Relaxed structures: amorphous Si65B35 oxynitride with 60% N

A learned potential made each cell by melting and quenching, and DFT then relaxed it at 0 K.

A cell of the glass, with its volume free (B15N35O24Si27), relaxed in r2SCAN+rVV10:
101
Lattice="10.655 0 0 0 10.655 0 0 0 10.655" pbc="T T T"
O 6.458 8.309 0.053
B 0.14 9.366 0.098
Si 6.413 9.941 0.132
N 9.887 10.544 0.315
O 0.701 1.76 0.946
N 8.768 4.354 1.015
O 5.423 1.915 1.122
B 10.486 0.791 1.296
Si 2.414 5.169 1.286
O 0.697 8.929 1.354
N 3.926 4.329 1.475
O 0.922 4.615 1.688
N 6.788 10.328 1.784
Si 10.047 4.925 2.049
O 2.61 6.482 2.214
O 6.515 4.519 2.314
O 9.894 6.533 2.277
Si 6.082 1.13 2.351
Si 7.886 3.7 2.418
N 10.391 0.452 2.734
Si 4.958 4.538 2.833
Si 0.035 9.397 2.76
N 7.457 2.077 2.937
O 6.761 7.922 2.933
B 3.65 6.965 3.012
N 9.156 8.699 3.012
Si 7.567 9.331 2.96
B 9.399 7.294 3.293
N 9.253 4.133 3.369
N 3.615 8.32 3.436
O 4.944 0.968 3.506
N 4.76 6.139 3.474
B 2.408 8.657 3.738
B 0.219 1.092 3.902
O 4.853 3.296 3.864
B 4.285 2.043 4.115
Si 6.047 7.088 4.127
N 1.133 9.008 4.085
N 0.59 2.492 4.179
Si 7.95 1.349 4.375
N 7.416 10.386 4.481
Si 9.989 3.447 4.724
N 9.402 6.756 4.668
O 7.068 5.985 4.806
N 3.236 1.901 5.031
O 2.752 4.444 5.077
N 0.562 0.398 5.154
B 10.598 6.214 5.192
Si 1.618 1.709 5.383
B 8.252 6.262 5.43
O 1.21 6.699 5.413
N 6.128 8.29 5.355
B 1.063 9.741 5.424
N 8.726 2.388 5.463
B 6.699 9.626 5.538
N 10.623 4.793 5.78
Si 1.788 5.284 6.048
Si 3.107 3.3 6.324
N 1.577 9.473 6.746
O 1.701 2.477 6.807
O 3.943 8.45 6.805
N 8.446 5.983 6.85
N 6.397 9.949 6.944
O 4.518 2.942 6.958
Si 5.562 8.395 6.961
Si 8.551 2.203 7.214
B 2.937 9.246 7.271
Si 9.787 5.064 7.388
N 2.513 4.779 7.463
N 6.879 2.034 7.676
O 6.248 4.674 7.665
N 8.95 0.62 7.795
N 9.424 3.493 7.896
Si 7.208 0.344 8.005
Si 5.686 3.213 8.013
Si 7.187 5.931 8.047
N 6.132 7.302 8.148
O 0.255 5.705 8.373
Si 1.28 9.973 8.498
N 3.024 9.991 8.505
Si 1.584 4.802 8.9
O 0.92 0.878 8.984
B 10.043 3.057 9.134
N 0.738 3.412 9.494
N 7.99 5.648 9.491
N 0.486 8.931 9.486
B 3.976 9.65 9.511
Si 9.108 0.557 9.587
N 4.975 3.188 9.602
O 4.14 8.285 9.714
N 7.464 10.641 9.664
Si 5.493 7.403 9.761
O 9.304 2.177 9.899
Si 1.376 1.954 10.118
N 2.628 5.172 10.215
N 4.866 10.609 10.178
O 5.263 5.895 10.285
Si 4.544 1.674 10.423
Si 4.29 4.592 10.436
O 2.94 1.825 10.473
B 8.305 5.013 10.551

A cell of the glass, with its volume free (B14N34O22Si26), relaxed in r2SCAN+rVV10:
96
Lattice="10.3175 0 0 0 10.3175 0 0 0 10.3175" pbc="T T T"
Si 7.676 2.933 0.147
Si 5.935 8.901 0.208
O 3.279 0.411 0.321
Si 0.623 8.907 0.259
N 0.677 0.321 0.467
Si 8.285 6.991 0.458
N 9.574 8.057 0.826
Si 0.629 3.774 1.007
N 6.735 7.631 0.951
N 9.181 3.437 1.096
B 4.459 0.728 1.169
O 7.196 1.702 1.194
Si 1.941 1.039 1.313
N 5.324 9.954 1.385
N 2.066 2.699 1.47
Si 3.121 5.512 1.559
N 4.545 1.983 1.82
N 1.307 5.227 1.796
N 8.037 5.903 1.784
O 1.333 8.457 1.789
B 3.497 3.01 1.959
B 6.757 6.561 1.956
Si 8.384 4.318 2.349
N 3.363 7.095 2.274
Si 6.266 2.008 2.476
N 3.935 4.278 2.518
Si 9.987 8.304 2.496
O 2.351 0.397 2.709
B 2.368 8.021 2.651
B 5.763 9.815 2.738
B 0.33 5.497 2.772
N 5.822 6.157 2.937
N 6.873 3.573 2.974
O 9.778 4.552 3.274
O 10.294 6.832 3.292
Si 5.506 4.548 3.416
N 9.427 9.493 3.376
Si 4.638 7.213 3.51
N 6.156 0.637 3.554
N 5.372 8.735 3.622
N 2.239 8.538 3.981
Si 2.272 10.236 4.257
B 10.199 6.521 4.778
Si 5.292 10.003 4.753
Si 9.734 10.256 4.801
O 0.958 0.493 4.971
O 8.855 1.301 4.986
N 3.888 6.624 4.969
N 3.68 0.214 5.107
N 5.238 4.521 5.102
O 9.025 6.228 5.29
N 1.159 6.36 5.313
Si 2.437 7.465 5.283
B 3.955 5.208 5.359
B 8.004 2.061 5.607
N 2.898 4.424 5.971
N 7.102 2.81 6.083
O 9.495 9.277 6.058
B 8.99 5.194 6.376
N 5.584 9.695 6.412
Si 6.331 4.217 6.492
Si 1.32 5.087 6.51
Si 4.191 0.415 6.729
N 10.114 4.448 6.691
O 2.276 8.298 6.688
O 4.362 1.99 6.803
N 7.601 5.293 6.964
B 9.1 8.404 7.009
B 6.893 9.406 7.006
Si 3.734 3.427 7.144
O 7.544 0.263 7.345
N 7.656 8.175 7.271
O 10.107 7.759 7.705
N 5.095 4.254 7.753
Si 1.395 7.629 7.917
O 3.339 0.037 8.044
N 1.857 6.012 7.971
Si 7.332 6.593 8.02
N 2.555 3.355 8.327
O 0.657 1.776 8.751
O 5.903 6.437 8.8
Si 8.009 0.429 8.868
B 1.292 2.985 8.862
O 9.557 10.195 9.022
O 8.098 1.988 9.201
Si 2.334 4.893 9.152
Si 5.387 4.915 9.341
O 8.424 6.522 9.263
N 1.788 8.56 9.368
Si 3.25 9.486 9.37
B 0.184 0.779 9.497
O 4.596 8.659 9.6
N 0.891 4.09 9.715
O 7.028 9.755 9.688
N 6.507 4.08 10.236
N 3.649 5.263 10.208

A cell of the glass, with its volume free (B15N35O24Si27), relaxed in r2SCAN+rVV10:
101
Lattice="10.4152 0 0 0 10.4152 0 0 0 10.4152" pbc="T T T"
Si 4.025 8.494 0.078
O 3.374 7.04 0.202
O 5.62 8.465 0.441
N 0.052 0.451 0.638
O 2.676 4.572 0.574
N 10.258 8.053 0.552
Si 9.474 6.487 0.68
Si 3.824 0.69 0.92
N 2.568 1.862 0.861
Si 7.103 8.305 0.982
N 5.767 3.495 1.1
O 3.291 9.572 1.069
O 8.054 9.581 1.203
O 0.147 3.028 1.272
Si 3.184 5.9 1.319
Si 9.71 9.508 1.374
Si 0.967 1.613 1.514
B 5.691 4.783 1.865
O 4.634 5.606 1.967
O 4.94 1.02 2.071
Si 5.883 2.305 2.328
N 9.25 6.138 2.286
O 6.833 5.093 2.51
O 2.242 6.534 2.492
O 6.984 7.679 2.491
N 7.454 1.778 2.851
O 9.874 9.602 3.003
Si 7.677 6.357 3.066
N 1.102 1.253 3.201
B 8.615 2.379 3.46
O 5.34 3.119 3.644
Si 9.679 5.219 3.613
N 9.398 3.503 3.656
B 2.327 1.773 3.837
N 3.536 8.666 3.838
O 2.562 3.119 3.944
Si 2.642 7.239 3.945
Si 10.321 0.316 4.083
B 7.428 1.078 4.147
B 3.434 9.91 4.156
N 3.293 0.851 4.475
N 0.66 4.864 4.483
N 8.866 1.314 4.578
N 8.348 5.841 4.553
N 3.323 5.806 4.746
B 10.283 3.651 4.809
O 1.269 7.731 4.751
Si 2.255 4.463 4.862
N 6.399 1.097 5.111
Si 5.804 2.739 5.17
B 7.289 5.211 5.352
N 0.507 10.084 5.503
N 7.212 3.7 5.626
N 6.235 6.183 5.629
B 1.237 8.799 5.616
B 3.523 1.487 5.812
Si 4.547 6.055 5.935
Si 8.509 2.496 6.09
N 4.375 2.619 6.104
N 10.109 3.196 6.16
N 7.028 9.11 6.318
N 2.072 3.961 6.516
N 4.425 7.637 6.519
Si 6.187 7.746 6.602
Si 6.691 0.26 6.675
O 2.597 1.209 6.765
N 1.983 8.979 6.843
B 0.682 4.084 6.92
Si 1.374 0.147 6.955
O 4.456 4.993 7.165
N 7.873 1.511 7.329
Si 3.574 3.652 7.262
Si 3.187 8.05 7.577
N 5.31 0.544 7.693
N 0.271 5.18 7.727
B 0.938 6.444 8.012
O 2.268 6.707 7.984
O 8.258 5.47 8.111
O 6.357 7.221 8.182
O 0.729 0.711 8.302
O 10.369 7.383 8.393
B 9.516 5.297 8.573
B 7.862 2.2 8.657
B 4.624 10.198 8.741
Si 5.15 1.885 8.821
N 3.787 3.003 8.843
N 3.891 8.958 8.857
N 8.949 9.786 8.988
Si 7.15 6.208 9.079
N 6.61 2.722 9.186
Si 9.893 0.671 9.369
N 9.145 2.304 9.371
O 1.19 3.231 9.384
Si 9.522 8.345 9.391
N 4.679 0.668 9.901
O 6.333 5.089 9.898
Si 2.638 3.177 10.127
N 9.728 5.119 10.056
Si 10.174 3.454 10.166
B 6.293 3.737 10.203
N 8.018 7.204 10.253

A cell of the glass, with its volume free (B14N36O23Si28), relaxed in r2SCAN+rVV10:
101
Lattice="10.3876 0 0 0 10.3876 0 0 0 10.3876" pbc="T T T"
Si 4.083 3.809 0.006
O 8.2 3.086 0.088
N 3.474 0.758 0.34
O 9.914 5.522 0.288
Si 3.996 9.435 0.253
O 5.594 9.799 0.344
N 4.1 5.455 0.404
Si 2.722 6.455 0.657
O 10.38 2.419 1.089
Si 5.519 6.224 1.119
N 3.379 8.109 1.236
N 6.852 5.059 1.347
N 3.373 3.109 1.388
O 9.606 9.741 1.412
B 3.544 1.658 1.464
O 7.63 8.457 1.513
B 8.978 8.508 1.499
Si 6.45 9.609 1.659
N 1.71 5.473 1.82
Si 0.017 5.83 1.776
O 7.145 0.653 2.014
N 9.829 7.417 2.038
Si 2.548 4.09 2.598
O 1.281 0.202 2.724
O 3.681 1.179 2.745
Si 10.314 2.756 2.675
N 4.971 6.712 2.655
B 4.213 8.067 2.652
Si 7.612 4.501 2.753
N 9.551 4.526 2.839
N 5.323 9.196 2.872
Si 10.093 10.327 2.858
Si 7.654 1.406 3.345
N 9.382 1.455 3.331
N 1.52 2.824 3.331
O 7.239 2.995 3.253
B 10.142 7.734 3.39
Si 2.281 1.185 3.544
O 3.361 4.831 3.819
O 7.349 5.565 3.894
N 3.329 7.873 4.015
N 9.765 9.042 3.983
B 9.904 5.286 4.122
Si 4.116 6.288 4.062
N 0.244 6.598 4.121
Si 6.021 9.32 4.412
N 7.09 0.351 4.622
N 7.133 8.028 4.844
N 2.637 0.371 5
Si 6.791 6.366 5.184
Si 8.584 8.832 5.219
Si 3.322 9.107 5.225
N 9.714 4.992 5.463
N 5.128 6.132 5.48
O 4.896 9.432 5.559
Si 0.114 6.506 5.83
O 9.333 7.629 6.19
Si 7.434 0.667 6.336
O 8.377 2.005 6.297
O 3.066 2.765 6.31
B 8.685 4.704 6.424
O 7.547 5.475 6.392
Si 2.504 1.237 6.454
N 8.424 9.735 6.66
O 0.911 1.339 6.821
N 2.751 8.784 6.826
B 4.778 6.253 6.897
N 1.176 7.02 7
O 5.367 3.424 7.28
O 1.167 4.603 7.285
B 1.406 8.451 7.26
N 6.192 0.978 7.392
B 5.79 2.198 7.37
N 3.613 5.424 7.367
B 8.906 2.445 7.487
Si 3.731 3.715 7.455
N 9.155 3.853 7.494
Si 9.127 8.568 7.728
N 5.54 7.049 7.829
N 3.27 0.556 7.868
Si 2.059 5.867 7.897
N 0.365 9.25 7.913
B 3.436 9.509 7.909
B 0.126 4.05 7.971
Si 0.328 0.614 8.169
N 9.351 1.583 8.609
N 8.374 7.634 8.791
Si 6.972 6.763 8.894
N 3.277 3.11 9.015
B 4.977 7.685 9.025
N 3.955 8.753 9.037
O 7.22 5.147 9.068
Si 2.858 1.439 9.292
N 0.365 3.813 9.346
O 1.263 1.066 9.433
N 1.72 6.046 9.589
B 0.587 5.128 9.896
Si 9.692 2.639 10.005
O 5.624 3.307 10.149
N 5.853 7.252 10.156
Si 7.011 4.133 10.288

A cell of the glass, with its volume free (B15N35O24Si27), relaxed in r2SCAN+rVV10:
101
Lattice="10.7461 0 0 0 10.7461 0 0 0 10.7461" pbc="T T T"
N 4.823 5.546 0.002
B 3.467 6.065 0.046
O 0.965 7.912 0.315
O 8.686 9.569 0.289
N 8.757 4.573 0.354
O 0.624 5.161 0.462
B 8.449 6.175 0.483
Si 0.839 1.057 0.716
B 1.536 9.084 0.739
O 5.766 9.611 0.703
Si 3.979 1.497 0.91
Si 6.07 6.223 0.89
O 4.808 3.024 1.009
Si 1.203 6.514 1.175
N 2.366 1.754 1.273
N 2.856 6.189 1.324
N 9.065 7.037 1.415
Si 8.716 8.786 1.663
O 5.329 7.33 1.774
O 2.392 9.155 1.833
Si 8.04 4.105 2.038
O 6.872 5.289 1.966
O 5.014 0.953 2.062
Si 5.748 8.862 2.138
N 7.321 2.662 2.316
N 0.376 0.776 2.37
Si 5.725 2.416 2.471
B 3.46 6.139 2.655
N 0.539 6.786 2.719
N 7.326 8.877 2.707
B 3.232 8.534 2.791
Si 1.66 1.843 2.874
Si 9.645 6.37 2.91
N 9.712 9.423 2.935
N 9.372 4.669 3.021
O 4.421 9.218 3.024
O 1.07 3.332 3.093
O 4.125 5.027 3.082
B 0.009 10.387 3.198
N 3.027 7.261 3.527
N 4.648 2.766 3.783
Si 10.637 4.007 4.028
Si 8.472 8.737 4.045
N 2.61 1.188 4.149
B 4.174 4.103 4.126
Si 1.465 6.803 4.141
O 8.934 7.15 4.145
B 4.015 1.561 4.355
O 0.802 10.222 4.369
B 2.057 10.697 4.716
N 0.709 5.316 4.795
O 4.777 0.655 5.079
N 10.111 2.887 5.16
N 3.72 4.381 5.422
N 8.035 9.34 5.473
N 2.874 9.914 5.64
N 1.264 7.516 5.705
B 4.262 10.286 5.742
Si 6.874 10.207 6.088
B 10.472 2.415 6.282
B 2.891 4.728 6.311
Si 0.746 6.008 6.336
N 5.316 9.597 6.488
Si 2.112 8.683 6.634
O 7.377 0.838 6.731
O 1.955 5.141 7.143
O 10.244 6.095 7.312
N 3.437 7.729 7.35
N 0.196 1.932 7.497
B 1.552 1.725 7.633
Si 4.964 8.413 7.694
N 2.791 1.49 7.814
O 6.111 7.294 7.948
N 1.197 9.28 7.877
O 5.506 1.921 8.006
Si 7.006 1.362 8.231
B 9.557 5.273 8.15
N 8.152 5.484 8.396
B 3.073 7.007 8.479
N 8.259 2.409 8.743
O 8.357 8.368 8.733
Si 4.08 1.878 8.77
Si 7.442 6.984 8.834
N 10.052 4.156 8.911
N 9.745 0.066 8.978
Si 9.874 1.852 8.963
O 4.744 9.152 9.121
Si 0.5 9.978 9.098
N 6.943 10.722 9.265
O 3.879 3.372 9.407
Si 8.073 4.038 9.407
Si 8.406 9.84 9.467
N 2.851 6.428 9.59
O 6.515 3.764 9.874
Si 5.459 10.269 10.033
N 4.354 0.84 10.142
Si 5.027 3.968 10.372
N 10.708 2.264 10.496
Si 10.432 4.051 10.537
N 7.273 6.705 10.525
N 1.111 10.266 10.683

A cell of the glass, with its volume free (B14N34O22Si26), relaxed in r2SCAN+rVV10:
96
Lattice="10.3159 0 0 0 10.3159 0 0 0 10.3159" pbc="T T T"
Si 3.333 9.323 0.235
N 1.361 1.445 0.317
O 3.79 5.427 0.262
B 1.364 2.89 0.449
O 2.14 8.2 0.364
Si 0.586 7.666 0.535
N 0.918 5.908 0.769
N 5.538 2.397 0.946
B 6.18 8.933 1.126
N 4.749 9.003 1.15
N 0.566 3.479 1.507
N 2.911 0.004 1.608
N 8.33 0.487 1.627
B 1.77 0.83 1.594
B 0.42 4.922 1.721
N 9.861 8.142 1.868
N 6.893 8.531 2.322
B 4.039 9.682 2.256
B 0.134 2.437 2.404
Si 5.534 2.852 2.49
Si 8.519 9.239 2.492
N 0.942 1.264 2.707
O 5.605 4.44 2.991
N 10.239 5.369 3.006
Si 8.159 1.389 3.089
O 1.814 7.409 3.071
Si 0.168 7.144 3.201
O 6.798 2.187 3.337
N 9.339 2.693 3.341
N 4.72 6.718 3.276
O 4.206 2.346 3.35
Si 5.687 8.129 3.499
N 4.516 9.43 3.577
B 5.34 5.465 3.813
Si 3.093 6.738 3.805
O 2.714 5.141 3.85
N 8.488 10.224 3.986
Si 10.002 4.054 4.068
Si 1.226 1.323 4.395
O 1.33 3.08 4.531
N 9.717 7.684 4.509
B 4.471 2.353 4.696
O 2.627 0.67 4.779
O 6.502 7.818 4.885
Si 4.115 10.295 4.971
Si 2.53 4.121 5.076
N 5.187 1.257 5.296
N 5.722 5.48 5.281
O 2.995 7.275 5.332
O 0.104 0.907 5.472
N 3.962 3.407 5.535
Si 8.979 0.105 5.621
O 9.858 4.522 5.597
B 6.603 6.611 5.56
Si 9.152 7.542 5.99
O 7.858 1.146 6.273
B 3.031 8.226 6.293
N 4.036 9.291 6.309
Si 5.132 4.301 6.426
B 0.451 5.185 6.409
N 7.781 6.512 6.366
N 1.871 4.889 6.455
Si 6.295 1.555 6.551
O 6.257 3.171 6.831
N 9.182 9.092 6.778
N 10.14 6.331 7.14
N 2.06 8.275 7.325
B 2.8 5.248 7.579
O 5.695 0.71 7.804
N 4.244 5.023 7.767
Si 8.461 5.958 7.799
O 5.978 8.474 7.82
Si 4.836 9.643 7.784
Si 1.079 7.124 8.108
B 2.241 9.516 8.138
N 1.095 10.305 8.222
O 8.309 4.475 8.337
Si 9.924 9.364 8.339
N 10.234 2.654 8.611
N 2.088 5.912 8.632
Si 8.676 2.985 8.832
O 8.027 7.03 8.921
N 3.52 9.678 8.893
Si 0.414 1.184 9.247
N 0.089 7.936 9.214
Si 6.684 7.92 9.162
N 9.272 0.174 9.386
Si 4.941 5.327 9.426
O 6.015 4.148 9.597
N 7.468 2.146 9.686
O 5.649 6.774 9.658
O 2.135 3.664 9.992
B 6.261 2.902 10.217
Si 2.233 5.274 10.169
N 6.916 9.277 10.201
Si 7.873 0.474 10.283
